Relaxed structures from a DFT study of interstitial B at the coincidence interface of NiAl(110) with O-terminated α-quartz SiO2(0001)

They can include metastable forms and reference structures, such as a clean host or a free molecule. Learned potentials proposed many of the starting structures, and made any amorphous part.

A periodic cell (Al92BNi92O96Si40), relaxed in r2SCAN with the first 54 atoms held:
321
Lattice="8.5906 0 0 0 20.2483 0 -0.2055 -1.1179 22.9978" pbc="T T T"
Al 0.323 1.729 0.011
Al 5.979 9.548 0.025
Al 0.394 13.598 -0.001
Ni 4.376 11.595 0.145
Ni 4.623 15.631 0.084
Ni 7.573 15.771 0.084
Al 6.074 5.73 0.183
Ni 1.766 19.882 0.2
Ni 4.412 19.917 0.238
Ni 7.407 20.069 0.189
Ni 7.306 3.6 0.286
Ni 2.131 4.267 0.263
Ni 1.568 7.398 0.301
Ni 7.726 11.599 0.334
Ni 4.506 3.777 0.377
Ni 7.671 7.635 0.387
Ni 3.167 9.546 0.438
Ni 1.755 11.624 0.533
O 2.204 10.683 20.132
Si 1.721 12.199 20.113
Si 6.151 -0.818 20.418
Si 1.805 7.101 20.401
Si 5.924 9.851 20.381
Si 6.051 14.707 20.443
Si 1.688 17.089 20.406
Si 5.831 4.633 20.533
Si 1.35 2.234 20.606
O 5.475 0.411 21.19
O 1.165 8.38 21.202
O 6.087 8.532 21.294
O 2.344 15.921 21.348
O 1.01 3.581 21.419
O 5.422 11.062 21.354
O 6.557 13.489 21.383
O 5.229 15.69 21.448
O 6.41 18.176 21.432
O 2.326 6.003 21.451
Al 2.36 9.73 21.535
O 0.728 17.831 21.503
O 6.87 3.853 21.569
O 1.46 12.817 21.64
O 1.416 0.973 21.668
O 4.889 5.296 21.715
Al -0.101 4.444 22.546
Al 3.287 5 22.596
Al 5.874 12.322 22.563
Al 5.809 16.915 22.613
Al 5.644 0.659 22.918
Al 0.334 8.46 22.94
Al 3.006 16.685 22.894
Al 0.069 16.781 22.876
Al 2.833 0.674 22.972
Al 2.891 12.56 22.989
Ni 1.487 14.754 22.977
Ni 4.694 13.741 1.836
Ni 4.657 17.799 1.837
Ni 7.373 17.818 1.773
Ni 7.423 13.749 1.916
Al 3.173 15.756 1.946
Ni 1.732 17.777 1.903
Ni 7.417 1.655 1.993
Al 0.358 3.663 2.023
Ni 4.483 5.681 2.047
Al 3.195 7.747 2.045
Ni 7.478 9.674 2.04
Al 0.324 15.746 1.973
Al 6.054 15.77 1.982
Al 0.265 19.829 2.037
Ni 1.717 1.563 2.053
Ni 4.56 1.619 2.059
Ni 7.556 5.664 2.055
Al 5.999 7.66 2.067
Al 6.049 11.725 2.064
Ni 1.754 13.722 2.097
Al 3.12 19.82 2.114
Al 5.998 19.871 2.051
Al 3.107 3.6 2.238
Al 5.999 3.672 2.192
Ni 1.757 5.712 2.164
Ni 4.722 9.726 2.177
Al 3.264 11.709 2.248
Al 0.371 7.718 2.255
Ni 1.689 9.739 2.304
Al 0.28 11.739 2.316
Al 0.265 17.789 3.922
Al 3.176 17.789 3.943
Ni 1.746 15.771 3.964
Ni 4.616 15.794 3.995
Ni 7.451 15.781 4.009
Al 6.031 17.808 3.963
Ni 4.589 19.82 4.043
Ni 7.449 19.834 4.043
Al 0.273 1.615 4.064
Al 3.129 1.6 4.114
Al 6.022 1.617 4.083
Ni 4.575 3.63 4.141
Ni 7.487 3.647 4.098
Al 0.309 5.67 4.119
Al 3.153 5.668 4.13
Al 6.025 5.659 4.078
Ni 1.799 7.71 4.143
Ni 4.602 7.678 4.059
Ni 7.43 7.669 4.079
Al 6.069 9.716 4.137
Al 0.292 13.777 4.117
Al 3.211 13.771 4.089
Al 6.033 13.777 4.055
Ni 1.68 19.828 4.057
Ni 1.675 3.635 4.156
Al 0.279 9.725 4.194
Al 3.21 9.726 4.182
Ni 1.764 11.738 4.237
Ni 4.669 11.748 4.197
Ni 7.423 11.77 4.224
Ni 1.712 17.834 5.898
Al 3.13 15.793 6.05
Ni 4.561 17.834 5.999
Ni 7.481 17.795 5.99
Al 6.027 19.845 6.043
Ni 1.669 1.627 6.149
Ni 4.581 1.648 6.106
Ni 7.467 1.631 6.124
Al 3.112 3.65 6.148
Al 6.041 3.646 6.131
Ni 4.58 5.645 6.096
Ni 1.718 5.713 6.131
Ni 7.478 5.68 6.11
Al 0.311 7.72 6.111
Al 3.19 7.71 6.126
Al 6.018 7.687 6.094
Al 0.353 15.783 6.055
Al 6.024 15.799 6.062
Al 0.274 19.845 6.076
Al 3.125 19.861 6.058
Al 0.292 3.669 6.174
Ni 4.647 9.731 6.176
Ni 7.457 9.726 6.152
Ni 1.732 9.76 6.191
Al 0.281 11.765 6.242
Al 3.214 11.762 6.2
Al 6.05 11.786 6.243
Ni 1.762 13.739 6.168
Ni 4.614 13.792 6.168
Ni 7.456 13.794 6.189
Al 6.021 5.676 8.031
Ni 7.441 7.717 8.035
Ni 7.586 15.817 8.039
Al 0.346 17.825 7.972
Al 6.013 17.811 7.964
Al 3.071 17.861 7.962
Ni 4.569 19.854 8.005
Ni 1.67 -0.359 8.149
Al 3.122 1.633 8.087
Al 6.027 1.598 8.076
Ni 4.544 3.651 8.124
Al 3.138 5.683 8.101
Ni 4.589 7.691 8.126
Ni 1.774 7.761 8.104
Al 3.223 9.738 8.119
Al 6.062 9.743 8.142
Ni 4.467 15.846 8.059
Ni 7.452 19.845 8.091
Al 0.247 1.639 8.171
Ni 7.498 3.687 8.197
Al 0.309 5.753 8.15
Al 0.255 9.734 8.186
Ni 1.788 11.775 8.226
Al 0.359 13.782 8.173
Al 3.21 13.774 8.211
Ni 1.683 3.672 8.262
Ni 4.634 11.763 8.258
Al 5.963 13.888 8.27
Ni 1.785 15.767 8.322
Ni 7.386 11.833 8.38
Ni 4.535 17.83 9.768
Ni 7.442 17.897 9.796
Ni 4.597 1.663 9.93
Ni 4.615 5.716 9.946
Ni 6.061 15.908 9.85
Ni 1.722 1.633 10.008
Ni 7.336 1.689 10.041
Ni 1.768 5.673 9.992
Ni 7.391 5.687 9.97
Ni 4.66 9.697 10.002
Ni 1.78 9.785 9.953
Ni 7.508 13.876 9.979
Ni 1.68 17.915 9.989
Ni 5.924 -0.453 10.148
Al 5.977 3.691 10.104
Ni 0.314 7.685 10.102
Al 6.047 7.703 10.132
Ni 7.387 9.679 10.075
Ni 1.789 13.705 10.12
Al 3.256 -0.378 10.16
Al 3.245 11.675 10.336
Al 0.314 11.766 10.339
Al 0.239 15.969 10.296
Al 0.069 -0.325 10.384
Al 3.161 3.651 10.392
Al 3.145 7.707 10.38
Al 3.282 15.896 10.418
Al 0.27 3.657 10.6
Al 6.047 11.78 10.592
B 7.978 6.876 11.468
O 4.551 12.386 11.62
O 3.131 14.575 11.669
Al 5.997 17.648 11.688
O 7.62 11.457 11.766
Al 1.198 8.738 11.934
Al 5.587 0.983 11.995
O 0.089 15.334 11.952
Al 4.72 5.305 12.203
Al 1.345 18.431 12.248
O 0.235 -0.39 12.325
O 3.383 4.007 12.258
O 0.403 4.194 12.309
O 2.775 8.002 12.368
O 4.491 17.22 12.51
O 7.649 6.465 12.691
Si 3.932 13.541 12.659
O 7.043 1.48 12.807
O 7.145 17.329 12.953
O 2.729 19.174 12.984
O 4.373 1.622 13.068
O 4.914 6.737 13.114
O 0.472 9.614 13.188
Si 8.164 16.145 13.226
Si 8.134 10.906 13.252
Si -0.041 5.263 13.394
Si 8.229 0.653 13.46
Si 3.928 3.059 13.482
O 5.119 14.305 13.472
Si 3.955 18.316 13.54
Si 3.875 7.843 13.577
O 2.966 12.74 13.72
O 0.949 17.145 13.669
O 5.189 4.148 13.812
O 5.207 19.334 13.835
O 4.564 9.278 13.871
O 0.397 12.126 13.895
O 0.759 1.671 14.026
O 1.119 6.153 14.084
O 6.839 10.529 14.107
O 7.564 15.109 14.325
O 7.652 4.617 14.576
O 7.64 -0.238 14.697
O 2.942 3.032 14.738
Si 1.786 12.207 14.728
Si 6.085 14.562 14.766
Si 5.744 9.675 14.903
O 3.372 17.539 14.858
O 3.212 7.333 14.966
Si 6.143 -0.656 15.143
Si 6.169 4.412 15.145
Si 1.8 17.292 15.119
Si 1.71 2.107 15.246
Si 1.721 6.892 15.392
O 2.037 10.76 15.436
O 6.203 13.146 15.527
O 6.302 8.312 15.583
O 5.476 15.659 15.792
O 1.515 15.889 15.789
O 2.236 0.753 15.928
O 5.694 5.719 15.949
O 1.02 8.274 15.884
O 1.596 13.268 15.924
O 5.444 0.539 15.964
O 5.232 10.684 16.049
O 6.156 18.245 15.994
O 1.21 18.52 15.96
O 6.055 3.104 16.057
O 0.994 3.083 16.319
O 1.701 5.769 16.544
Si 1.562 9.667 16.556
Si 6.022 7.143 16.666
Si 5.7 12.104 16.659
Si 1.744 -0.475 16.844
Si 1.564 14.622 16.773
Si 5.782 16.898 16.79
Si 5.673 1.795 16.932
Si 1.311 4.369 17.251
O 4.381 12.648 17.401
O 2.846 9.309 17.465
O 0.362 10.264 17.469
O 7.372 6.965 17.552
O 4.776 7.514 17.611
O 2.909 14.777 17.65
O 0.504 0.008 17.735
O 4.292 2.083 17.722
O 6.916 11.92 17.689
O 0.227 14.651 17.678
O 7.106 16.633 17.674
O 4.461 17.114 17.705
O 3.028 19.334 17.694
O 6.864 1.454 17.949
O -0.09 4.6 18.038
O 2.594 4.077 18.199
Si 3.849 13.741 18.449
Si 3.867 8.555 18.45
Si 8.051 11.127 18.506
Si 8.172 15.838 18.569
Si 3.898 18.338 18.61
Si 8.076 0.747 18.73
Si 7.943 5.976 18.691
Si 3.656 3.043 18.843
O 0.827 16.734 19.084
O 4.809 9.613 19.216
O 0.363 12.262 19.245
O 5.133 14.403 19.153
O 5.216 19.064 19.156
O 0.617 6.6 19.448
O 0.239 1.955 19.491
O 4.905 3.797 19.541
O 3.046 7.685 19.551
O 7.33 10.197 19.62
O 2.918 13.113 19.584
O 6.715 5.67 19.697
O 7.578 -0.359 19.786
O 7.43 15.339 19.898
O 2.964 17.919 19.854
O 2.833 2.223 19.955

A periodic cell (Al92BNi92O96Si40), relaxed in r2SCAN with the first 54 atoms held:
321
Lattice="8.5906 0 0 0 20.2483 0 -0.2055 -1.1179 22.9978" pbc="T T T"
Al 0.323 1.729 0.011
Al 5.979 9.548 0.025
Al 0.394 13.598 -0.001
Ni 4.376 11.595 0.145
Ni 4.623 15.631 0.084
Ni 7.573 15.771 0.084
Al 6.074 5.73 0.183
Ni 1.766 19.882 0.2
Ni 4.412 19.917 0.238
Ni 7.407 20.069 0.189
Ni 7.306 3.6 0.286
Ni 2.131 4.267 0.263
Ni 1.568 7.398 0.301
Ni 7.726 11.599 0.334
Ni 4.506 3.777 0.377
Ni 7.671 7.635 0.387
Ni 3.167 9.546 0.438
Ni 1.755 11.624 0.533
O 2.204 10.683 20.132
Si 1.721 12.199 20.113
Si 6.151 -0.818 20.418
Si 1.805 7.101 20.401
Si 5.924 9.851 20.381
Si 6.051 14.707 20.443
Si 1.688 17.089 20.406
Si 5.831 4.633 20.533
Si 1.35 2.234 20.606
O 5.475 0.411 21.19
O 1.165 8.38 21.202
O 6.087 8.532 21.294
O 2.344 15.921 21.348
O 1.01 3.581 21.419
O 5.422 11.062 21.354
O 6.557 13.489 21.383
O 5.229 15.69 21.448
O 6.41 18.176 21.432
O 2.326 6.003 21.451
Al 2.36 9.73 21.535
O 0.728 17.831 21.503
O 6.87 3.853 21.569
O 1.46 12.817 21.64
O 1.416 0.973 21.668
O 4.889 5.296 21.715
Al -0.101 4.444 22.546
Al 3.287 5 22.596
Al 5.874 12.322 22.563
Al 5.809 16.915 22.613
Al 5.644 0.659 22.918
Al 0.334 8.46 22.94
Al 3.006 16.685 22.894
Al 0.069 16.781 22.876
Al 2.833 0.674 22.972
Al 2.891 12.56 22.989
Ni 1.487 14.754 22.977
Ni 4.701 13.749 1.824
Ni 4.657 17.811 1.833
Ni 7.371 17.833 1.77
Ni 7.424 13.757 1.926
Al 3.179 15.767 1.944
Ni 1.734 17.789 1.903
Ni 1.72 1.585 2.045
Ni 7.417 1.674 1.989
Al 0.363 3.686 2.019
Al 0.32 15.762 1.969
Al 6.051 15.783 1.976
Al 0.266 19.847 2.029
Al 5.997 19.891 2.041
Ni 4.561 1.636 2.055
Ni 4.495 5.695 2.068
Ni 7.557 5.682 2.068
Al 6.004 7.676 2.081
Al 3.196 7.761 2.061
Ni 7.478 9.685 2.055
Al 6.048 11.736 2.074
Ni 1.753 13.737 2.094
Al 3.119 19.841 2.107
Al 3.113 3.63 2.243
Al 6.001 3.699 2.195
Ni 1.76 5.731 2.183
Ni 4.718 9.74 2.191
Al 0.375 7.741 2.265
Ni 1.7 9.763 2.324
Al 3.267 11.73 2.256
Al 0.281 11.754 2.321
Ni 1.748 15.806 3.94
Al 0.249 17.822 3.912
Al 3.188 17.825 3.933
Al 6.024 17.847 3.947
Al 0.277 1.653 4.046
Ni 4.627 15.827 4
Ni 7.428 15.814 3.999
Ni 1.676 19.86 4.04
Ni 4.596 19.875 4.028
Ni 7.443 19.875 4.028
Al 3.131 1.643 4.098
Al 6.029 1.662 4.073
Ni 7.496 3.681 4.093
Al 0.314 5.708 4.144
Al 6.033 5.696 4.103
Ni 4.611 7.707 4.085
Ni 7.438 7.707 4.106
Al 0.285 13.809 4.11
Al 3.209 13.802 4.087
Al 6.03 13.806 4.062
Ni 1.677 3.677 4.163
Ni 4.583 3.677 4.151
Al 3.16 5.709 4.162
Ni 1.798 7.743 4.174
Al 0.281 9.759 4.215
Al 3.221 9.757 4.206
Al 6.064 9.751 4.166
Ni 4.664 11.777 4.223
Ni 7.423 11.806 4.233
Ni 1.765 11.774 4.253
Ni 1.712 17.882 5.859
Al 0.318 15.844 5.99
Al 3.148 15.85 6.01
Ni 4.596 17.915 5.991
Ni 7.419 17.858 5.984
Al 0.268 19.901 6.049
Al 3.128 19.921 6.025
Al 6.031 19.907 6.042
Ni 1.666 1.683 6.115
Ni 4.591 1.719 6.071
Ni 7.481 1.69 6.105
Al 3.114 3.713 6.145
Al 6.061 3.709 6.143
Ni 7.485 5.742 6.145
Al 6.029 7.745 6.136
Al 6.008 15.858 6.096
Al 0.301 3.73 6.187
Ni 4.605 5.704 6.152
Ni 1.716 5.765 6.184
Al 0.306 7.768 6.158
Al 3.204 7.756 6.161
Ni 1.746 9.786 6.204
Ni 4.636 9.784 6.239
Ni 7.468 9.784 6.179
Al 3.198 11.804 6.229
Ni 1.73 13.804 6.155
Ni 4.615 13.841 6.156
Ni 7.466 13.842 6.205
Al 0.297 11.816 6.27
Al 6.055 11.836 6.265
Al 0.328 17.909 7.877
Al 3.062 17.942 7.884
Ni 4.566 -0.336 7.975
Al 3.136 1.691 8.036
Al 6.027 1.65 8.046
Ni 7.61 15.876 8.023
Ni 1.677 -0.281 8.104
Ni 7.459 -0.329 8.086
Ni 4.539 3.714 8.106
Al 6.082 5.736 8.11
Ni 1.784 7.793 8.131
Ni 7.445 7.793 8.127
Al 3.203 13.805 8.148
Ni 1.712 15.846 8.092
Ni 4.38 15.878 8.113
Al 5.971 17.874 8.092
Al 0.272 1.701 8.167
Ni 7.532 3.724 8.215
Al 3.154 5.745 8.151
Al 0.279 5.79 8.223
Ni 4.608 7.755 8.168
Al 0.297 9.805 8.206
Al 3.185 9.785 8.204
Al 6.084 9.815 8.183
Ni 1.717 3.735 8.278
Ni 4.636 11.808 8.293
Ni 1.791 11.85 8.309
Al 0.373 13.853 8.267
Al 5.955 13.968 8.262
Ni 7.425 11.915 8.389
B 2.815 16.338 9.628
Ni 4.265 17.745 9.847
Ni 7.627 17.996 9.787
Ni 4.588 1.707 9.89
Ni 6.119 16.031 9.862
Ni 1.646 18.009 9.912
Ni 1.808 1.698 9.988
Ni 7.323 1.719 10.014
Al 5.975 3.703 10.041
Ni 1.754 5.734 10.034
Ni 4.666 5.789 9.967
Ni 4.688 9.708 10.027
Ni 7.403 13.945 10.026
Al 3.273 -0.322 10.132
Ni 7.411 5.677 10.145
Ni 0.323 7.718 10.057
Ni 7.463 9.699 10.105
Ni 1.712 9.823 10.074
Ni 2.15 14.326 10.143
Ni 5.881 19.753 10.122
Al 6.107 7.744 10.23
Al 0.268 16.014 10.25
Al 3.263 11.681 10.347
Al 0.339 11.904 10.348
Al 0.129 -0.2 10.365
Al 3.127 7.76 10.412
Al 3.24 3.758 10.465
Al 0.368 3.644 10.586
Al 6.067 11.799 10.569
Al 4.212 15.814 11.255
Al 6.099 17.783 11.6
O 7.693 11.334 11.702
O 4.572 12.265 11.699
Al 5.582 1.045 11.932
O 0.13 15.361 11.909
O 3.27 14.485 11.971
Al 0.934 8 12.218
Al 1.281 18.43 12.199
O 0.248 -0.359 12.314
O 3.633 4.135 12.254
O 0.625 4.175 12.305
Al 5.248 5.385 12.29
O 7.054 5.593 12.318
O 2.763 7.972 12.292
O 4.554 17.101 12.536
O 7.046 1.503 12.765
Si 4.019 13.328 12.844
O 7.151 17.342 12.925
O 2.75 19.061 12.882
O 4.405 1.669 13.058
O 0.463 9.395 13.112
Si 8.333 5.166 13.187
O 4.949 6.813 13.195
Si 8.174 10.715 13.177
Si 8.17 16.152 13.181
Si 8.212 0.668 13.439
Si 4.003 3.128 13.484
Si 3.813 7.836 13.547
Si 3.945 18.246 13.531
O 5.219 14.117 13.603
O 0.94 17.152 13.644
O 0.625 6.581 13.697
O 0.441 11.928 13.845
O 5.181 19.253 13.838
O 5.296 4.122 13.932
O 3.038 12.543 13.867
O 0.752 1.666 14.002
O 4.436 9.27 13.972
O 6.816 10.405 13.979
O 7.617 15.112 14.299
O 7.79 4.567 14.609
O 7.605 -0.238 14.658
O 2.933 3.043 14.686
O 2.955 7.239 14.783
Si 1.76 12.078 14.775
Si 6.195 14.528 14.844
O 3.351 17.472 14.832
Si 5.721 9.652 14.877
Si 6.117 -0.654 15.132
Si 1.773 17.251 15.105
Si 1.741 2.067 15.2
Si 6.305 4.373 15.217
Si 1.441 6.909 15.171
O 1.998 10.66 15.511
O 6.292 8.309 15.591
O 6.395 13.167 15.673
O 1.493 15.83 15.737
O 2.263 0.684 15.841
O 5.538 15.665 15.793
O 5.424 0.566 15.925
O 0.885 8.236 15.906
O 1.5 13.202 15.902
O 5.823 5.696 15.995
O 5.293 10.722 16
O 6.15 18.27 16.022
O 1.212 18.476 15.97
O 6.213 3.082 16.149
O 1.434 5.603 16.098
O 1.003 2.944 16.344
Si 1.508 9.577 16.615
Si 6.056 7.144 16.687
Si 5.749 12.096 16.702
Si 1.532 14.571 16.738
Si 1.757 -0.492 16.82
Si 5.802 16.908 16.804
Si 5.686 1.78 16.947
Si 1.265 4.341 17.106
O 4.398 12.65 17.378
O 2.81 9.195 17.477
O 0.341 10.202 17.539
O 7.39 7.026 17.602
O 4.773 7.472 17.602
O 2.893 14.73 17.591
O 0.534 0.021 17.722
O 4.287 2.149 17.674
O 0.21 14.642 17.664
O 7.129 16.657 17.683
O 4.469 17.098 17.709
O 3.045 19.322 17.669
O 6.879 11.849 17.799
O 6.819 1.351 17.991
O 2.614 4.201 18.022
O -0.082 4.622 17.968
Si 3.848 13.735 18.431
Si 3.882 8.515 18.462
Si 8.057 11.09 18.571
Si 8.18 15.832 18.569
Si 3.902 18.332 18.606
Si 8.085 0.71 18.741
Si 7.963 5.974 18.682
Si 3.624 3.146 18.755
O 0.842 16.713 19.081
O 4.839 9.599 19.181
O 0.364 12.261 19.249
O 5.122 14.407 19.151
O 5.215 19.062 19.155
O 0.661 6.586 19.41
O 0.209 1.931 19.517
O 4.866 3.873 19.505
O 3.083 7.676 19.595
O 2.914 13.109 19.564
O 6.756 5.644 19.7
O 7.37 10.168 19.699
O 7.598 -0.409 19.79
O 2.958 17.923 19.845
O 2.779 2.322 19.853
O 7.43 15.331 19.89

A periodic cell (Al92BNi92O96Si40), relaxed in r2SCAN with the first 54 atoms held:
321
Lattice="8.5906 0 0 0 20.2483 0 -0.2055 -1.1179 22.9978" pbc="T T T"
Al 0.323 1.729 0.011
Al 5.979 9.548 0.025
Al 0.394 13.598 -0.001
Ni 4.376 11.595 0.145
Ni 4.623 15.631 0.084
Ni 7.573 15.771 0.084
Al 6.074 5.73 0.183
Ni 1.766 19.882 0.2
Ni 4.412 19.917 0.238
Ni 7.407 20.069 0.189
Ni 7.306 3.6 0.286
Ni 2.131 4.267 0.263
Ni 1.568 7.398 0.301
Ni 7.726 11.599 0.334
Ni 4.506 3.777 0.377
Ni 7.671 7.635 0.387
Ni 3.167 9.546 0.438
Ni 1.755 11.624 0.533
O 2.204 10.683 20.132
Si 1.721 12.199 20.113
Si 6.151 -0.818 20.418
Si 1.805 7.101 20.401
Si 5.924 9.851 20.381
Si 6.051 14.707 20.443
Si 1.688 17.089 20.406
Si 5.831 4.633 20.533
Si 1.35 2.234 20.606
O 5.475 0.411 21.19
O 1.165 8.38 21.202
O 6.087 8.532 21.294
O 2.344 15.921 21.348
O 1.01 3.581 21.419
O 5.422 11.062 21.354
O 6.557 13.489 21.383
O 5.229 15.69 21.448
O 6.41 18.176 21.432
O 2.326 6.003 21.451
Al 2.36 9.73 21.535
O 0.728 17.831 21.503
O 6.87 3.853 21.569
O 1.46 12.817 21.64
O 1.416 0.973 21.668
O 4.889 5.296 21.715
Al -0.101 4.444 22.546
Al 3.287 5 22.596
Al 5.874 12.322 22.563
Al 5.809 16.915 22.613
Al 5.644 0.659 22.918
Al 0.334 8.46 22.94
Al 3.006 16.685 22.894
Al 0.069 16.781 22.876
Al 2.833 0.674 22.972
Al 2.891 12.56 22.989
Ni 1.487 14.754 22.977
Ni 4.699 13.733 1.824
Ni 4.661 17.789 1.839
Ni 7.373 17.813 1.769
Ni 7.426 13.738 1.924
Al 3.177 15.747 1.949
Ni 1.737 17.771 1.914
Ni 7.422 1.651 2.003
Al 0.365 3.655 2.028
Al 0.324 15.739 1.975
Al 6.058 15.761 1.984
Al 0.264 19.82 2.048
Ni 1.722 1.552 2.059
Ni 4.571 1.609 2.071
Ni 4.497 5.673 2.068
Ni 7.559 5.654 2.065
Al 3.199 7.737 2.055
Al 6.009 7.652 2.084
Ni 7.481 9.666 2.057
Al 6.046 11.712 2.066
Ni 1.755 13.712 2.1
Al 3.131 19.811 2.126
Al 6.003 19.86 2.062
Al 3.116 3.592 2.245
Al 6.003 3.664 2.198
Ni 1.768 5.703 2.182
Ni 4.72 9.712 2.192
Al 0.373 7.703 2.267
Ni 1.693 9.726 2.312
Al 0.285 11.722 2.319
Al 3.268 11.694 2.251
Al 0.251 17.771 3.927
Al 3.204 17.774 3.95
Ni 1.748 15.756 3.966
Ni 4.629 15.769 3.997
Ni 7.448 15.752 4.023
Al 6.039 17.789 3.973
Al 0.281 1.594 4.076
Al 3.144 1.582 4.122
Al 6.038 1.599 4.103
Ni 7.497 3.624 4.102
Al 0.32 5.649 4.143
Al 6.037 5.641 4.105
Ni 4.609 7.656 4.082
Ni 7.444 7.651 4.107
Al 6.032 13.75 4.053
Al 0.293 13.755 4.117
Al 3.218 13.75 4.083
Ni 1.686 19.805 4.066
Ni 4.617 19.809 4.078
Ni 7.447 19.816 4.078
Ni 1.684 3.616 4.167
Ni 4.593 3.62 4.156
Al 3.164 5.648 4.164
Ni 1.801 7.685 4.169
Al 0.289 9.703 4.217
Al 3.213 9.699 4.2
Al 6.068 9.689 4.16
Ni 1.774 11.724 4.242
Ni 4.664 11.714 4.214
Ni 7.421 11.742 4.213
Ni 1.718 17.795 5.856
Al 3.141 15.759 6.036
Ni 4.609 17.81 6.034
Ni 7.46 17.778 6.019
Ni 1.683 1.597 6.141
Ni 4.611 1.621 6.113
Ni 7.491 5.65 6.142
Al 6.034 7.654 6.13
Al 0.339 15.751 6.065
Al 6.042 15.778 6.091
Al 0.299 19.814 6.101
Al 3.139 19.826 6.068
Al 6.036 19.811 6.128
Ni 7.484 1.593 6.154
Al 0.304 3.636 6.198
Al 3.128 3.622 6.152
Al 6.069 3.61 6.164
Ni 4.614 5.614 6.15
Ni 1.717 5.668 6.186
Al 0.314 7.684 6.157
Al 3.2 7.669 6.156
Ni 1.749 9.721 6.221
Ni 4.638 9.687 6.217
Ni 7.463 9.697 6.177
Al 0.291 11.725 6.241
Al 3.212 11.722 6.218
Al 6.053 11.744 6.243
Ni 1.758 13.716 6.156
Ni 4.626 13.753 6.152
Ni 7.453 13.754 6.18
Al 0.374 17.767 7.917
Al 3.074 17.788 7.912
Ni 4.496 15.805 8.02
Al 6.04 1.514 8.124
Al 3.144 1.596 8.067
Ni 4.548 3.603 8.127
Al 3.167 5.647 8.142
Al 6.086 5.631 8.108
Ni 1.791 7.691 8.133
Ni 7.445 7.678 8.121
Ni 7.582 15.776 8.098
Al 6.046 17.8 8.13
Ni 4.486 19.797 8.078
Ni 7.553 19.812 8.147
Al 0.304 1.609 8.199
Ni 7.54 3.618 8.243
Al 0.285 5.692 8.231
Ni 4.612 7.659 8.157
Al 0.288 9.698 8.199
Al 3.198 9.685 8.194
Al 6.074 9.698 8.168
Al 0.332 13.726 8.169
Al 3.22 13.719 8.182
Ni 1.726 19.845 8.205
Ni 1.731 3.645 8.28
Ni 1.791 11.721 8.251
Ni 4.644 11.71 8.271
Al 5.955 13.858 8.269
Ni 1.766 15.682 8.279
Ni 7.389 11.779 8.357
Ni 1.721 17.778 9.926
Ni 4.268 17.762 9.884
Ni 7.85 17.89 9.945
Ni 1.85 1.631 10.03
Ni 4.549 1.593 9.961
Ni 1.784 5.661 10.027
Ni 4.67 5.7 9.965
Ni 4.689 9.651 10.025
Ni 7.464 13.828 9.987
Ni 6.023 15.939 9.957
Ni 7.383 1.665 10.085
Al 5.97 3.606 10.06
Ni 7.398 5.594 10.146
Ni 0.323 7.635 10.059
Ni 7.45 9.606 10.09
Ni 1.719 9.708 10.051
Ni 1.774 13.625 10.074
Ni 5.947 19.729 10.092
Al 6.093 7.663 10.221
Al 3.262 11.611 10.339
Al 0.294 11.744 10.331
Al 3.296 15.668 10.287
Al 0.235 -0.245 10.361
Al 3.152 7.679 10.41
Al 0.296 15.782 10.386
B 6.057 17.827 10.416
Al 3.233 -0.435 10.508
Al 3.254 3.682 10.499
Al 0.401 3.597 10.612
Al 6.063 11.735 10.579
O 7.651 11.311 11.735
O 4.622 12.324 11.675
O 3.199 14.513 11.707
Al 5.574 1.017 11.99
O 0.333 15.3 12.113
Al 1.299 18.325 12.137
Al 0.958 8.031 12.202
Al 5.597 16.212 12.18
O 0.303 -0.434 12.327
O 3.649 4.12 12.275
O 0.653 4.184 12.318
Al 5.272 5.37 12.288
O 7.079 5.588 12.304
O 2.788 7.966 12.283
O 2.882 19.196 12.467
O 7.124 1.467 12.651
Si 4.013 13.497 12.666
O 4.231 16.971 12.896
O 0.489 9.418 13.108
O 6.927 16.851 13.11
O 4.482 1.694 13.158
Si 8.36 5.189 13.185
O 4.976 6.808 13.179
Si 8.205 10.74 13.199
Si 8.264 0.646 13.396
O 5.282 14.436 13.358
Si 8.253 16.014 13.353
Si 3.934 18.421 13.446
Si 4.027 3.15 13.527
Si 3.85 7.842 13.531
O 0.648 6.609 13.69
O 0.845 17.279 13.726
O 5.22 19.395 13.704
O 0.524 11.966 13.781
O 3.11 12.752 13.809
O 4.504 9.274 13.933
O 0.781 1.673 13.959
O 5.311 4.159 13.953
O 6.895 10.444 14.088
O 7.761 14.918 14.484
O 7.615 -0.201 14.633
O 7.807 4.603 14.611
O 2.941 3.051 14.711
Si 1.839 12.19 14.706
O 2.992 7.262 14.775
Si 6.195 14.541 14.8
O 3.134 18.138 14.841
Si 5.761 9.634 14.889
Si 6.113 -0.618 15.062
Si 1.732 2.078 15.193
Si 6.332 4.384 15.233
Si 1.467 6.961 15.158
Si 1.72 17.45 15.167
O 2.079 10.777 15.482
O 6.083 13.09 15.459
O 6.321 8.267 15.56
O 1.738 15.947 15.682
O 2.206 0.674 15.832
O 0.932 8.323 15.85
O 1.543 13.317 15.822
O 5.551 15.664 15.77
O 5.433 0.554 15.935
O 6.117 18.257 15.879
O 6.249 3.061 16.12
O 1.436 5.665 16.103
O 5.842 5.677 16.052
O 5.28 10.631 16.062
O 1.033 18.481 16.183
O 0.993 2.983 16.315
Si 1.551 9.671 16.562
Si 6.065 7.149 16.698
Si 5.686 12.067 16.66
Si 1.598 14.674 16.676
Si 5.787 16.947 16.75
Si 1.702 -0.444 16.883
Si 5.673 1.791 16.938
Si 1.259 4.378 17.084
O 4.378 12.598 17.426
O 2.821 9.253 17.457
O 0.362 10.28 17.476
O 0.231 14.782 17.534
O 4.263 2.195 17.624
O 7.394 7.064 17.624
O 4.769 7.507 17.581
O 2.917 14.738 17.602
O 4.433 17.168 17.616
O 3.002 -0.86 17.726
O 6.942 11.966 17.651
O 7.088 16.729 17.677
O 0.522 0.168 17.764
O -0.096 4.646 17.937
O 6.753 1.384 18.044
O 2.599 4.23 18.014
Si 3.868 8.537 18.446
Si 3.845 13.724 18.445
Si 8.049 11.154 18.499
Si 8.162 15.883 18.528
Si 3.888 18.358 18.591
Si 3.609 3.166 18.736
Si 7.957 5.984 18.682
Si 8.038 0.771 18.785
O 0.817 16.744 19.088
O 4.813 9.599 19.206
O 0.369 12.285 19.233
O 5.116 14.403 19.154
O 5.217 19.051 19.153
O 0.648 6.569 19.436
O 4.848 3.87 19.515
O 0.139 1.985 19.582
O 3.056 7.674 19.555
O 7.315 10.228 19.604
O 2.91 13.121 19.585
O 6.742 5.641 19.685
O 7.594 -0.399 19.794
O 2.752 2.312 19.807
O 7.422 15.303 19.826
O 2.97 17.894 19.83
